Relaxed point defects in Ca6N3HI2 (P-3m1)

Each is one defect in a periodic cell, named by the atoms that it adds and removes. Nearby atoms may have rearranged, and its site needn't be the most stable one. Unless it was free, the lattice is the bulk crystal's, which may come from another functional.

Ca in place of one N atom (Ca43H7I14N20, charge +1, atomic moments summing to 0.5 μB), relaxed in r2SCAN:
84
Lattice="-7.4736 -6.4723 0 1.8684 -9.7084 0 -3.7368 0 20.3022" pbc="T T T"
Ca -5.585 -14.069 1.149
Ca -3.726 -10.829 1.14
Ca 0.021 -10.818 1.138
Ca -5.588 -7.591 1.144
Ca -3.721 -4.363 1.145
Ca 0.02 -4.361 1.147
Ca -1.844 -7.595 1.151
I -1.817 -11.901 3.541
I -5.562 -11.948 3.617
I -7.455 -8.688 3.573
I -3.712 -8.682 3.592
I 0.062 -8.659 3.627
I -5.578 -5.45 3.642
I -1.846 -5.431 3.592
Ca -3.496 -12.943 5.902
Ca -5.605 -9.794 5.867
Ca -1.791 -9.714 5.906
Ca -3.684 -6.533 5.946
Ca -7.426 -6.675 6.025
Ca -0.06 -6.421 6.019
Ca -1.859 -3.272 5.979
N -7.551 -10.777 7.147
N -1.84 -7.609 7.14
N -1.94 -1.084 7.052
N -3.76 -4.411 7.197
N -5.546 -7.819 7.313
N -3.883 -11.016 7.41
Ca -3.5 -8.582 8.422
Ca -1.802 -5.387 8.474
Ca -4.967 -12.833 8.641
Ca -5.861 -10.219 8.578
Ca -0.253 -8.833 8.603
Ca -7.904 -8.343 8.637
Ca -5.231 -5.797 8.597
Ca -3.666 -2.219 8.569
H -2.036 -1.005 9.769
H -3.55 -6.62 9.995
H -5.125 -3.64 9.978
H -1.883 -3.557 9.982
H -2.256 -9.454 10.106
H -5.406 -11.501 10.3
H -6.411 -9.025 10.291
Ca -7.422 -10.773 11.839
Ca -1.946 -7.597 11.836
Ca -3.728 -4.341 11.825
Ca -5.618 -14.01 11.891
Ca -3.784 -10.823 11.88
Ca -9.378 -7.578 11.928
Ca -5.67 -7.589 11.918
N -7.504 -15.112 13.033
N -3.782 -8.659 13.049
N -5.625 -5.409 13.045
N -1.885 -5.421 13.02
N -3.771 -2.189 13.025
N -7.501 -8.649 13.127
N -5.615 -11.883 13.158
Ca -7.503 -12.954 14.243
Ca -3.756 -6.483 14.239
Ca -9.35 -9.755 14.252
Ca -5.63 -9.74 14.308
Ca -1.901 -9.727 14.251
Ca -7.498 -6.48 14.275
Ca -5.615 -3.265 14.27
I -7.482 -10.824 16.688
I -3.745 -10.817 16.68
I -9.35 -7.584 16.658
I -5.6 -7.577 16.671
I -1.882 -7.574 16.654
I -3.741 -4.356 16.663
I -7.48 -4.337 16.678
Ca -9.334 -11.91 19.061
Ca -5.595 -11.906 19.065
Ca -7.463 -8.667 19.06
Ca -3.724 -8.664 19.058
Ca -9.331 -5.435 19.056
Ca -5.597 -5.433 19.062
Ca -3.725 -2.199 19.06
N -7.461 -12.989 20.282
N -9.33 -9.751 20.28
N -5.59 -9.745 20.279
N -11.193 -6.511 20.279
N -7.459 -6.515 20.282
N -3.72 -6.515 20.281
N -5.588 -3.278 20.28

Ca in place of one N atom (Ca43H7I14N20, charge +3), relaxed in r2SCAN:
84
Lattice="-7.4736 -6.4723 0 1.8684 -9.7084 0 -3.7368 0 20.3022" pbc="T T T"
Ca -5.625 -14.027 1.132
Ca -3.766 -10.789 1.129
Ca -0.012 -10.78 1.124
Ca -5.621 -7.555 1.129
Ca -1.885 -7.558 1.142
Ca -3.76 -4.322 1.129
Ca -0.023 -4.323 1.13
I -5.659 -11.914 3.649
I -1.861 -11.846 3.606
I -7.498 -8.667 3.622
I -5.631 -5.429 3.644
I -3.774 -8.674 3.682
I -0.002 -8.619 3.674
I -1.948 -5.4 3.682
Ca -3.636 -12.911 5.801
Ca -7.459 -6.632 5.941
Ca -5.666 -9.813 5.965
Ca -1.786 -9.649 5.962
Ca -3.828 -6.592 5.992
Ca -0.192 -6.387 6.017
Ca -1.911 -3.187 5.962
N -5.619 -7.808 7.201
N -1.914 -1.038 7.223
N -7.747 -10.747 7.252
N -1.925 -7.581 7.284
N -3.93 -11.085 7.498
N -4.1 -4.387 7.499
Ca -4.163 -13.173 8.543
Ca -3.664 -8.82 8.493
Ca -0.086 -8.657 8.538
Ca -7.642 -8.566 8.485
Ca -2.096 -5.361 8.486
Ca -3.563 -2.06 8.59
Ca -6.077 -11.231 8.656
Ca -5.404 -6.16 8.666
H -6.475 -13.194 9.728
H -7.417 -6.533 9.946
H -1.785 -9.706 9.995
H -3.666 -6.813 10.02
H -1.85 -3.18 10.014
H -5.858 -9.466 10.079
H -5.108 -2.913 10.389
Ca -5.634 -14.002 11.873
Ca -3.718 -10.81 11.9
Ca -7.497 -10.694 11.918
Ca -5.641 -7.582 11.886
Ca -1.961 -7.584 11.871
Ca -9.363 -7.535 11.885
Ca -3.743 -4.239 11.87
N -1.877 -5.389 12.948
N -7.498 -15.084 12.973
N -5.62 -11.84 13.003
N -3.761 -8.63 13.021
N -5.61 -5.381 12.964
N -7.498 -8.603 13.052
N -3.73 -2.132 13.073
Ca -7.503 -12.93 14.225
Ca -3.763 -6.453 14.238
Ca -9.365 -9.676 14.297
Ca -5.607 -9.703 14.292
Ca -1.879 -9.696 14.288
Ca -7.491 -6.454 14.259
Ca -5.62 -3.225 14.273
I -7.495 -10.783 16.637
I -5.626 -7.54 16.631
I -1.888 -7.536 16.619
I -7.499 -4.304 16.617
I -3.757 -4.315 16.633
I -3.755 -10.783 16.651
I -9.352 -7.538 16.654
Ca -3.759 -8.626 19.048
Ca -9.366 -5.393 19.049
Ca -9.365 -11.868 19.051
Ca -5.627 -11.869 19.054
Ca -7.49 -8.63 19.052
Ca -5.631 -5.397 19.051
Ca -3.757 -2.16 19.052
N -7.495 -12.947 20.276
N -9.364 -9.713 20.273
N -5.626 -9.709 20.276
N -1.886 -9.708 20.272
N -7.492 -6.476 20.278
N -3.76 -6.476 20.276
N -5.627 -3.24 20.277

Ca in place of one N atom (Ca43H7I14N20, charge +5), relaxed in r2SCAN:
84
Lattice="-7.4736 -6.4723 0 1.8684 -9.7084 0 -3.7368 0 20.3022" pbc="T T T"
Ca -5.617 -14.029 1.127
Ca -3.761 -10.791 1.13
Ca -0.003 -10.784 1.112
Ca -5.614 -7.557 1.13
Ca -1.886 -7.565 1.141
Ca -3.758 -4.323 1.125
Ca -0.023 -4.335 1.126
I -1.821 -11.812 3.599
I -7.463 -8.683 3.595
I -5.629 -11.921 3.745
I -3.754 -8.678 3.683
I 0.069 -8.583 3.715
I -5.622 -5.395 3.736
I -1.951 -5.392 3.669
Ca -3.497 -12.825 5.836
Ca -1.705 -9.589 5.879
Ca -7.395 -6.738 5.899
Ca -1.846 -3.154 5.914
Ca -5.658 -9.83 5.971
Ca -3.831 -6.599 5.98
Ca -0.266 -6.298 5.973
N -5.62 -7.802 7.183
N -1.916 -1.007 7.224
N -7.731 -10.719 7.256
N -1.887 -7.584 7.257
N -4.057 -11.204 7.575
N -4.19 -4.45 7.562
Ca -3.628 -8.899 8.46
Ca -7.651 -8.503 8.462
Ca -2.043 -5.371 8.493
Ca -0.235 -8.697 8.62
Ca -3.609 -2.138 8.592
Ca -4.286 -13.316 8.682
Ca -6.087 -11.061 8.779
Ca -5.168 -6.289 8.777
H -7.28 -5.794 9.323
H -6.583 -13.163 9.417
H -1.837 -9.788 9.934
H -5.756 -9.115 9.968
H -3.389 -6.897 9.989
H -1.781 -3.183 9.993
H -5.056 -2.926 10.358
Ca -5.671 -14.03 11.863
Ca -3.712 -10.827 11.925
Ca -2.002 -7.593 11.912
Ca -3.766 -4.263 11.914
Ca -7.587 -10.707 11.973
Ca -5.626 -7.652 11.975
Ca -9.448 -7.596 11.951
N -7.522 -15.108 12.936
N -5.658 -11.854 12.932
N -5.643 -5.408 12.929
N -1.917 -5.409 12.998
N -3.779 -8.664 13.069
N -7.539 -8.619 13.057
N -3.767 -2.163 13.113
Ca -7.531 -12.957 14.243
Ca -5.631 -9.737 14.329
Ca -1.92 -9.716 14.344
Ca -7.521 -6.476 14.267
Ca -3.78 -6.474 14.301
Ca -5.651 -3.253 14.29
Ca -9.402 -9.705 14.37
I -7.506 -10.803 16.644
I -5.64 -7.558 16.633
I -1.905 -7.55 16.636
I -7.517 -4.32 16.601
I -3.775 -10.804 16.661
I -9.364 -7.547 16.665
I -3.785 -4.334 16.655
Ca -7.492 -8.638 19.05
Ca -3.76 -8.631 19.047
Ca -9.368 -5.397 19.046
Ca -5.635 -5.405 19.049
Ca -9.366 -11.872 19.052
Ca -5.628 -11.873 19.051
Ca -3.755 -2.166 19.052
N -7.493 -12.951 20.287
N -9.363 -9.719 20.288
N -5.624 -9.714 20.287
N -1.879 -9.711 20.284
N -7.491 -6.48 20.287
N -3.758 -6.485 20.289
N -5.627 -3.247 20.283

Ca in place of one N atom (Ca43H7I14N20, charge -1), relaxed in r2SCAN:
84
Lattice="-7.4736 -6.4723 0 1.8684 -9.7084 0 -3.7368 0 20.3022" pbc="T T T"
Ca 0.003 -10.73 1.136
Ca -3.763 -4.276 1.145
Ca -5.623 -13.983 1.16
Ca -3.768 -10.736 1.151
Ca -5.618 -7.51 1.157
Ca -1.886 -7.516 1.169
Ca -0.027 -4.275 1.154
I -5.637 -11.8 3.546
I -1.816 -11.745 3.459
I -7.458 -8.571 3.595
I -3.758 -8.564 3.635
I 0.014 -8.546 3.608
I -5.607 -5.339 3.554
I -1.922 -5.317 3.562
Ca -3.536 -12.736 5.725
Ca -1.832 -9.562 5.996
Ca -0.235 -6.281 5.994
Ca -1.872 -3.105 5.975
Ca -5.596 -9.793 6.088
Ca -7.384 -6.518 6.052
Ca -3.867 -6.384 6.141
N -3.707 -4.068 7.048
N -3.673 -10.872 7.199
N -7.602 -10.717 7.216
N -1.927 -7.46 7.226
N -1.808 -0.851 7.167
N -5.619 -7.686 7.276
Ca -3.692 -13.172 8.463
Ca -3.687 -8.832 8.519
Ca -7.551 -8.652 8.51
Ca -0.074 -8.449 8.498
Ca -2.113 -5.189 8.512
Ca -3.42 -1.826 8.526
Ca -6.089 -11.6 8.772
Ca -5.636 -6.215 9.054
H -4.085 -4.733 9.679
H -1.548 -9.527 10.014
H -1.819 -2.993 10.036
H -7.966 -12.494 10.074
H -6.035 -9.741 10.138
H -3.989 -7.319 10.237
H -7.242 -7.19 10.276
Ca -5.641 -14.036 11.822
Ca -7.576 -10.805 11.844
Ca -9.369 -7.56 11.788
Ca -1.958 -7.592 11.766
Ca -3.831 -4.269 11.83
Ca -3.803 -10.875 11.86
Ca -5.67 -7.719 11.911
N -7.534 -15.134 13.03
N -1.946 -5.43 13.029
N -5.687 -11.897 13.111
N -7.551 -8.688 13.125
N -3.787 -8.691 13.101
N -5.665 -5.438 13.054
N -3.789 -2.176 13.108
Ca -7.553 -12.985 14.205
Ca -9.411 -9.728 14.242
Ca -1.915 -9.734 14.221
Ca -7.536 -6.502 14.22
Ca -3.787 -6.499 14.202
Ca -5.667 -9.773 14.282
Ca -5.667 -3.271 14.253
I -7.525 -10.791 16.696
I -3.769 -10.788 16.697
I -9.379 -7.545 16.686
I -5.644 -7.541 16.675
I -1.914 -7.544 16.673
I -7.515 -4.315 16.675
I -3.781 -4.317 16.682
Ca -9.372 -11.836 19.065
Ca -5.631 -11.83 19.063
Ca -7.494 -8.594 19.058
Ca -3.766 -8.589 19.056
Ca -9.37 -5.362 19.059
Ca -5.634 -5.367 19.063
Ca -3.757 -2.129 19.057
N -7.5 -12.906 20.27
N -9.367 -9.667 20.269
N -5.626 -9.665 20.269
N -1.884 -9.667 20.266
N -7.495 -6.439 20.271
N -3.762 -6.438 20.273
N -5.625 -3.199 20.265

Ca in place of one N atom (Ca43H7I14N20, charge +2, atomic moments summing to 0.2 μB), loosely relaxed in r2SCAN:
84
Lattice="-7.4736 -6.4723 0 1.8684 -9.7084 0 -3.7368 0 20.3022" pbc="T T T"
Ca -5.656 -14.026 1.143
Ca -3.789 -10.784 1.144
Ca -0.032 -10.778 1.135
Ca -5.648 -7.558 1.146
Ca -3.786 -4.316 1.134
Ca -0.051 -4.319 1.138
Ca -1.917 -7.557 1.156
I -5.687 -11.898 3.623
I -1.877 -11.84 3.572
I -7.537 -8.702 3.627
I -5.662 -5.419 3.608
I -1.981 -5.396 3.636
I -3.793 -8.68 3.691
I -0.044 -8.628 3.659
Ca -3.659 -12.901 5.739
Ca -7.494 -6.662 5.922
Ca -1.87 -9.676 6.03
Ca -3.865 -6.549 6.041
Ca -0.254 -6.406 5.966
Ca -1.979 -3.243 6.032
Ca -5.657 -9.836 6.051
N -7.713 -10.798 7.248
N -5.665 -7.73 7.241
N -1.848 -0.994 7.246
N -1.94 -7.581 7.266
N -3.806 -10.949 7.374
N -3.976 -4.336 7.357
Ca -3.849 -12.991 8.451
Ca -3.746 -8.777 8.53
Ca -7.57 -8.668 8.505
Ca -2.115 -5.419 8.515
Ca -0.054 -8.592 8.564
Ca -6.195 -11.604 8.709
Ca -5.677 -6.018 8.686
Ca -3.407 -1.896 8.659
H -5.55 -13.805 9.566
H -5.766 -9.691 10.043
H -1.737 -9.632 10.032
H -3.886 -6.71 10.014
H -7.451 -6.833 10.055
H -1.844 -3.079 10.077
H -4.873 -2.76 10.326
Ca -1.929 -7.528 11.838
Ca -5.643 -13.999 11.868
Ca -3.731 -10.782 11.872
Ca -7.542 -10.708 11.892
Ca -5.649 -7.562 11.862
Ca -9.347 -7.524 11.877
Ca -3.752 -4.212 11.871
N -7.511 -15.072 12.999
N -5.63 -11.83 12.994
N -3.766 -8.61 13.002
N -5.626 -5.362 12.976
N -1.908 -5.356 13.017
N -7.505 -8.593 13.064
N -3.746 -2.116 13.09
Ca -7.516 -12.913 14.229
Ca -3.767 -6.437 14.224
Ca -9.378 -9.667 14.299
Ca -5.626 -9.685 14.255
Ca -1.89 -9.676 14.26
Ca -7.503 -6.442 14.252
Ca -5.634 -3.203 14.258
I -7.51 -10.772 16.649
I -3.777 -10.767 16.648
I -5.641 -7.53 16.633
I -1.914 -7.525 16.638
I -7.512 -4.298 16.633
I -9.372 -7.526 16.665
I -3.786 -4.31 16.65
Ca -9.388 -11.864 19.058
Ca -5.651 -11.859 19.061
Ca -7.517 -8.626 19.058
Ca -3.787 -8.622 19.055
Ca -9.393 -5.39 19.058
Ca -5.656 -5.395 19.059
Ca -3.781 -2.157 19.054
N -7.523 -12.942 20.28
N -9.388 -9.71 20.279
N -5.651 -9.704 20.283
N -1.912 -9.707 20.277
N -7.521 -6.475 20.281
N -3.788 -6.474 20.282
N -5.652 -3.235 20.275

Ca in place of one N atom (Ca43H7I14N20, charge +4, atomic moments summing to 0.2 μB), loosely relaxed in r2SCAN:
84
Lattice="-7.4736 -6.4723 0 1.8684 -9.7084 0 -3.7368 0 20.3022" pbc="T T T"
Ca -5.622 -14.031 1.127
Ca -3.765 -10.793 1.126
Ca -0.009 -10.784 1.115
Ca -5.616 -7.558 1.126
Ca -1.888 -7.565 1.138
Ca -3.759 -4.326 1.123
Ca -0.024 -4.33 1.127
I -1.834 -11.825 3.61
I -7.48 -8.668 3.623
I -5.64 -11.918 3.707
I -3.759 -8.677 3.687
I 0.043 -8.595 3.693
I -5.627 -5.403 3.694
I -1.943 -5.393 3.692
Ca -3.56 -12.863 5.82
Ca -1.722 -9.609 5.908
Ca -7.417 -6.664 5.934
Ca -1.868 -3.163 5.941
Ca -5.668 -9.814 5.972
Ca -3.826 -6.591 5.983
Ca -0.205 -6.339 6.004
N -5.622 -7.794 7.199
N -1.92 -1.022 7.233
N -7.721 -10.721 7.263
N -1.907 -7.577 7.27
N -4.152 -4.425 7.543
N -4.01 -11.162 7.552
Ca -3.624 -8.87 8.471
Ca -7.649 -8.511 8.471
Ca -2.035 -5.366 8.49
Ca -4.329 -13.319 8.572
Ca -0.17 -8.675 8.572
Ca -3.633 -2.134 8.586
Ca -6.061 -11.09 8.749
Ca -5.198 -6.238 8.748
H -6.588 -13.138 9.575
H -7.292 -5.949 9.602
H -1.816 -9.764 9.962
H -5.776 -9.203 10.013
H -3.448 -6.868 10.013
H -1.808 -3.183 10.005
H -5.165 -2.981 10.364
Ca -5.642 -14.026 11.845
Ca -3.719 -10.828 11.912
Ca -7.556 -10.709 11.948
Ca -9.425 -7.577 11.924
Ca -5.624 -7.627 11.945
Ca -1.982 -7.59 11.894
Ca -3.764 -4.265 11.894
N -7.51 -15.102 12.942
N -5.643 -11.851 12.955
N -3.77 -8.657 13.047
N -7.524 -8.614 13.041
N -5.625 -5.404 12.953
N -1.9 -5.401 12.977
N -3.756 -2.158 13.084
Ca -7.514 -12.953 14.228
Ca -9.389 -9.699 14.336
Ca -5.622 -9.731 14.309
Ca -1.907 -9.713 14.318
Ca -7.511 -6.467 14.257
Ca -3.77 -6.468 14.278
Ca -5.642 -3.252 14.281
I -7.502 -10.802 16.631
I -3.77 -10.799 16.648
I -5.636 -7.561 16.628
I -1.898 -7.552 16.623
I -7.515 -4.318 16.604
I -3.772 -4.329 16.643
I -9.361 -7.548 16.653
Ca -3.761 -8.633 19.049
Ca -9.368 -11.875 19.053
Ca -5.63 -11.876 19.055
Ca -7.493 -8.638 19.052
Ca -9.369 -5.399 19.05
Ca -5.633 -5.405 19.052
Ca -3.757 -2.168 19.053
N -7.496 -12.953 20.282
N -9.365 -9.719 20.28
N -5.626 -9.715 20.28
N -1.884 -9.713 20.278
N -7.492 -6.481 20.281
N -3.76 -6.484 20.283
N -5.628 -3.246 20.281

Ca in place of one I atom (Ca43H7I13N21, charge +1), relaxed in r2SCAN:
84
Lattice="-7.4736 -6.4723 0 1.8684 -9.7084 0 -3.7368 0 20.3022" pbc="T T T"
N -5.61 -9.711 0.04
N -3.765 -12.928 0.11
N -1.869 -9.698 0.068
N -3.742 -6.503 0.104
N 0.005 -6.482 0.066
N -1.844 -3.223 0.107
N -0.014 -0.004 0.066
Ca -5.626 -14.011 1.31
Ca -3.758 -10.775 1.303
Ca 0.019 -10.776 1.311
Ca -5.609 -7.574 1.3
Ca -1.873 -7.574 1.31
Ca -3.739 -4.314 1.31
Ca 0.018 -4.305 1.302
I -5.605 -11.865 3.708
I -1.873 -11.87 3.699
I -7.474 -8.634 3.712
I -3.744 -8.631 3.706
I -0.002 -8.628 3.712
I -5.61 -5.394 3.699
I -1.871 -5.393 3.702
Ca -3.739 -12.948 6.13
Ca -5.608 -9.711 6.134
Ca -1.87 -9.712 6.131
Ca -7.476 -6.473 6.134
Ca -3.741 -6.471 6.129
Ca -0.003 -6.473 6.133
Ca -1.871 -3.237 6.135
N -5.608 -14.024 7.333
N -7.475 -10.787 7.336
N -3.74 -10.789 7.328
N -1.87 -7.552 7.327
N -5.608 -7.55 7.33
N -3.74 -4.317 7.333
N -1.872 -1.079 7.336
Ca -5.602 -11.87 8.525
Ca -7.471 -8.626 8.522
Ca -3.736 -8.63 8.515
Ca 0 -8.63 8.525
Ca -5.606 -5.396 8.525
Ca -1.865 -5.399 8.52
Ca -3.743 -2.161 8.521
H -7.481 -12.945 10.122
H -3.736 -12.94 10.122
H -5.594 -9.685 10.124
H -1.9 -9.71 10.123
H -7.475 -6.476 10.121
H -3.722 -6.497 10.123
H -1.871 -3.238 10.124
Ca -5.608 -14.026 11.646
Ca -7.475 -10.763 11.649
Ca -9.367 -7.563 11.649
Ca -3.716 -4.328 11.647
Ca -3.74 -10.759 11.657
Ca -5.587 -7.567 11.658
Ca -1.897 -7.565 11.658
N -5.58 -5.411 12.846
N -7.501 -15.118 12.851
N -5.606 -11.836 12.852
N -7.477 -8.644 12.893
N -3.737 -8.63 12.925
N -1.88 -5.386 12.895
N -3.724 -2.154 12.89
Ca -7.493 -12.936 13.981
Ca -7.473 -6.494 13.981
Ca -5.585 -3.227 13.974
Ca -9.341 -9.711 14.089
Ca -5.61 -9.712 14.087
Ca -1.861 -9.713 14.088
Ca -3.739 -6.465 14.09
I -7.438 -10.89 16.63
I -3.832 -10.87 16.634
I -1.772 -7.601 16.641
I -9.251 -7.474 16.627
I -5.645 -7.454 16.634
Ca -7.459 -4.301 16.631
I -3.842 -4.274 16.62
Ca -9.345 -11.874 19.169
Ca -7.476 -8.627 19.172
Ca -3.741 -8.629 19.169
Ca -3.747 -2.156 19.17
Ca -5.61 -11.846 19.277
Ca -9.364 -5.402 19.272
Ca -5.593 -5.405 19.274

Ca in place of one I atom (Ca43H7I13N21, charge +3), relaxed in r2SCAN:
84
Lattice="-7.4736 -6.4723 0 1.8684 -9.7084 0 -3.7368 0 20.3022" pbc="T T T"
N -3.742 -12.948 -0.001
N -5.615 -9.706 0.044
N -1.875 -3.236 0.033
N -1.887 -9.681 0.068
N 1.815 -9.732 0.103
N 0.014 -6.484 0.074
Ca -3.762 -10.773 1.311
Ca -5.624 -7.604 1.334
Ca -1.878 -7.57 1.326
Ca -3.738 -4.309 1.26
Ca 0.018 -4.302 1.329
Ca -5.655 -14.007 1.353
Ca 0 -10.784 1.35
I -5.611 -11.866 3.692
I -1.883 -11.876 3.667
I -7.484 -8.637 3.706
I -3.742 -8.632 3.685
I -0.009 -8.627 3.702
I -5.604 -5.396 3.653
I -1.883 -5.393 3.661
Ca -3.737 -12.952 6.118
Ca -5.609 -9.715 6.135
Ca -1.868 -9.716 6.126
Ca -7.475 -6.473 6.122
Ca -3.743 -6.472 6.121
Ca -0.007 -6.474 6.123
Ca -1.873 -3.243 6.125
N -5.606 -14.025 7.318
N -7.477 -10.792 7.34
N -3.736 -10.793 7.331
N -5.608 -7.552 7.332
N -1.872 -7.552 7.327
N -3.74 -4.32 7.329
N -1.87 -1.083 7.33
Ca -5.596 -11.882 8.505
Ca -7.478 -8.628 8.502
Ca -3.734 -8.631 8.495
Ca 0.007 -8.628 8.504
Ca -5.613 -5.393 8.503
Ca -1.87 -5.402 8.503
Ca -3.735 -2.168 8.501
H -7.465 -12.98 10.196
H -5.578 -9.715 10.169
H -1.839 -9.683 10.196
H -7.489 -6.453 10.198
H -3.747 -6.493 10.173
H -5.609 -3.243 10.181
H -1.877 -3.224 10.154
Ca -7.465 -10.759 11.593
Ca -3.727 -10.764 11.641
Ca -9.368 -7.578 11.625
Ca -5.553 -7.585 11.618
Ca -1.903 -7.56 11.646
Ca -3.727 -4.318 11.621
Ca -5.589 -14.018 11.715
N -5.587 -11.862 12.939
N -7.46 -8.687 12.858
N -3.724 -8.624 12.92
N -1.898 -5.379 12.867
N -3.703 -2.141 12.892
N -7.438 -15.092 13.046
N -5.595 -5.393 12.954
Ca -7.565 -12.843 13.946
Ca -7.43 -6.633 13.924
Ca -9.338 -9.724 14.047
Ca -5.509 -3.177 14.006
Ca -5.585 -9.729 14.079
Ca -1.863 -9.707 14.099
Ca -3.743 -6.459 14.082
I -7.407 -10.953 16.605
I -3.802 -10.84 16.648
I -9.262 -7.486 16.629
I -5.671 -7.366 16.625
Ca -7.854 -4.66 16.562
I -3.846 -4.257 16.628
I -1.73 -7.584 16.657
Ca -9.343 -11.861 19.17
Ca -7.487 -8.624 19.171
Ca -3.757 -8.639 19.208
Ca -3.771 -2.17 19.186
Ca -5.599 -11.768 19.262
Ca -9.49 -5.461 19.349
Ca -5.512 -5.424 19.274
N -7.491 -6.458 20.281

Ca in place of one I atom (Ca43H7I13N21, charge -1, atomic moments summing to 0.5 μB), relaxed in r2SCAN:
84
Lattice="-7.4736 -6.4723 0 1.8684 -9.7084 0 -3.7368 0 20.3022" pbc="T T T"
N -5.61 -9.713 0.052
N -1.87 -9.707 0.08
N -7.485 -6.483 0.08
N 0.009 -6.485 0.087
N -3.782 -12.925 0.199
N -3.74 -6.528 0.196
N -1.828 -3.216 0.175
Ca -5.631 -14.018 1.304
Ca -3.755 -10.775 1.293
Ca 0.013 -10.78 1.297
Ca -5.613 -7.58 1.296
Ca -1.869 -7.586 1.305
Ca -3.74 -4.314 1.337
Ca 0.02 -4.307 1.295
I -5.618 -11.866 3.734
I -1.884 -11.866 3.727
I -7.477 -8.637 3.733
I -3.751 -8.634 3.726
I -0.013 -8.629 3.732
I -5.618 -5.402 3.726
I -1.873 -5.399 3.73
Ca -5.625 -9.713 6.149
Ca -1.887 -9.713 6.143
Ca -3.756 -6.471 6.142
Ca -3.759 -12.951 6.152
Ca -7.492 -6.473 6.154
Ca -0.014 -6.476 6.157
Ca -1.887 -3.239 6.151
N -7.491 -10.787 7.341
N -3.756 -10.79 7.327
N -5.623 -7.55 7.33
N -1.885 -7.556 7.324
N -3.754 -4.319 7.335
N -1.889 -1.081 7.335
N -5.625 -14.027 7.353
Ca -7.489 -8.622 8.544
Ca -3.751 -8.629 8.531
Ca -1.884 -5.405 8.544
Ca -3.764 -2.161 8.544
Ca -5.618 -11.86 8.555
Ca -0.029 -8.637 8.556
Ca -5.616 -5.398 8.554
H -7.527 -12.945 10.074
H -3.72 -12.913 10.072
H -1.91 -9.731 10.08
H -5.611 -9.646 10.076
H -7.512 -6.507 10.071
H -3.691 -6.532 10.082
H -1.873 -3.244 10.088
Ca -5.592 -14.026 11.599
Ca -7.474 -10.764 11.642
Ca -5.57 -7.581 11.639
Ca -3.708 -4.332 11.645
Ca -3.725 -10.773 11.654
Ca -9.366 -7.576 11.654
Ca -1.898 -7.565 11.667
N -5.604 -11.825 12.75
N -5.565 -5.423 12.737
N -7.511 -15.13 12.772
N -7.472 -8.651 12.874
N -3.74 -8.636 12.922
N -1.884 -5.39 12.886
N -3.722 -2.159 12.891
Ca -7.448 -12.953 13.972
Ca -7.455 -6.458 13.954
Ca -5.636 -3.261 13.976
Ca -9.335 -9.719 14.097
Ca -5.614 -9.731 14.088
Ca -1.859 -9.714 14.088
Ca -3.763 -6.46 14.097
I -7.432 -10.894 16.648
I -3.812 -10.864 16.641
I -1.786 -7.6 16.64
I -9.258 -7.483 16.619
Ca -7.441 -4.401 16.597
I -3.806 -4.276 16.643
I -5.635 -7.452 16.651
Ca -9.334 -11.883 19.166
Ca -7.469 -8.623 19.166
Ca -3.739 -8.634 19.162
Ca -3.748 -2.16 19.167
Ca -5.621 -11.905 19.252
Ca -9.318 -5.38 19.271
Ca -5.63 -5.389 19.28

Ca in place of one I atom (Ca43H7I13N21, charge +2, atomic moments summing to 0.3 μB), relaxed in r2SCAN:
84
Lattice="-7.4736 -6.4723 0 1.8684 -9.7084 0 -3.7368 0 20.3022" pbc="T T T"
N -3.761 -12.939 0.072
N -5.616 -9.71 0.051
N -1.88 -9.698 0.071
N 1.831 -9.723 0.094
N -3.75 -6.49 0.068
N 0.001 -6.483 0.075
N -1.866 -3.233 0.078
Ca -5.649 -14.006 1.342
Ca -3.763 -10.78 1.313
Ca 0.004 -10.783 1.335
Ca -5.619 -7.595 1.329
Ca -1.881 -7.575 1.325
Ca -3.741 -4.313 1.306
Ca 0.013 -4.305 1.321
I -5.615 -11.862 3.7
I -1.877 -11.873 3.689
I -7.479 -8.635 3.711
I -3.747 -8.628 3.698
I -0.012 -8.631 3.708
I -5.607 -5.404 3.682
I -1.879 -5.4 3.685
Ca -3.739 -12.953 6.124
Ca -5.609 -9.714 6.134
Ca -1.871 -9.716 6.129
Ca -7.477 -6.475 6.127
Ca -3.742 -6.474 6.127
Ca -0.006 -6.475 6.129
Ca -1.873 -3.242 6.131
N -5.607 -14.027 7.325
N -7.476 -10.791 7.338
N -3.74 -10.793 7.329
N -5.609 -7.553 7.33
N -1.871 -7.555 7.329
N -3.741 -4.321 7.332
N -1.872 -1.082 7.333
Ca -5.601 -11.877 8.512
Ca -7.476 -8.628 8.51
Ca -3.736 -8.634 8.504
Ca 0.004 -8.631 8.514
Ca -5.61 -5.398 8.512
Ca -1.867 -5.403 8.511
Ca -3.741 -2.167 8.51
H -5.586 -9.703 10.147
H -3.737 -6.501 10.147
H -1.875 -3.23 10.139
H -7.469 -12.958 10.153
H -1.874 -9.705 10.155
H -7.478 -6.467 10.153
H -5.607 -3.239 10.151
Ca -7.468 -10.757 11.615
Ca -3.736 -10.77 11.647
Ca -9.376 -7.572 11.627
Ca -5.564 -7.577 11.628
Ca -1.9 -7.568 11.642
Ca -3.726 -4.324 11.631
Ca -5.596 -14.021 11.663
N -7.478 -15.111 12.916
N -5.596 -11.854 12.891
N -7.468 -8.663 12.867
N -3.732 -8.628 12.913
N -5.587 -5.404 12.89
N -1.885 -5.384 12.873
N -3.718 -2.154 12.89
Ca -7.533 -12.895 13.943
Ca -7.455 -6.565 13.927
Ca -5.551 -3.206 13.997
Ca -9.338 -9.72 14.057
Ca -5.597 -9.723 14.076
Ca -1.86 -9.709 14.079
Ca -3.742 -6.462 14.073
I -7.424 -10.923 16.612
I -3.808 -10.852 16.645
I -1.734 -7.591 16.647
I -9.237 -7.462 16.624
I -5.643 -7.395 16.625
Ca -7.738 -4.543 16.607
I -3.833 -4.252 16.629
Ca -9.348 -11.868 19.182
Ca -7.482 -8.627 19.187
Ca -3.753 -8.639 19.2
Ca -3.764 -2.164 19.191
Ca -5.61 -11.816 19.271
Ca -9.428 -5.435 19.342
Ca -5.56 -5.415 19.283
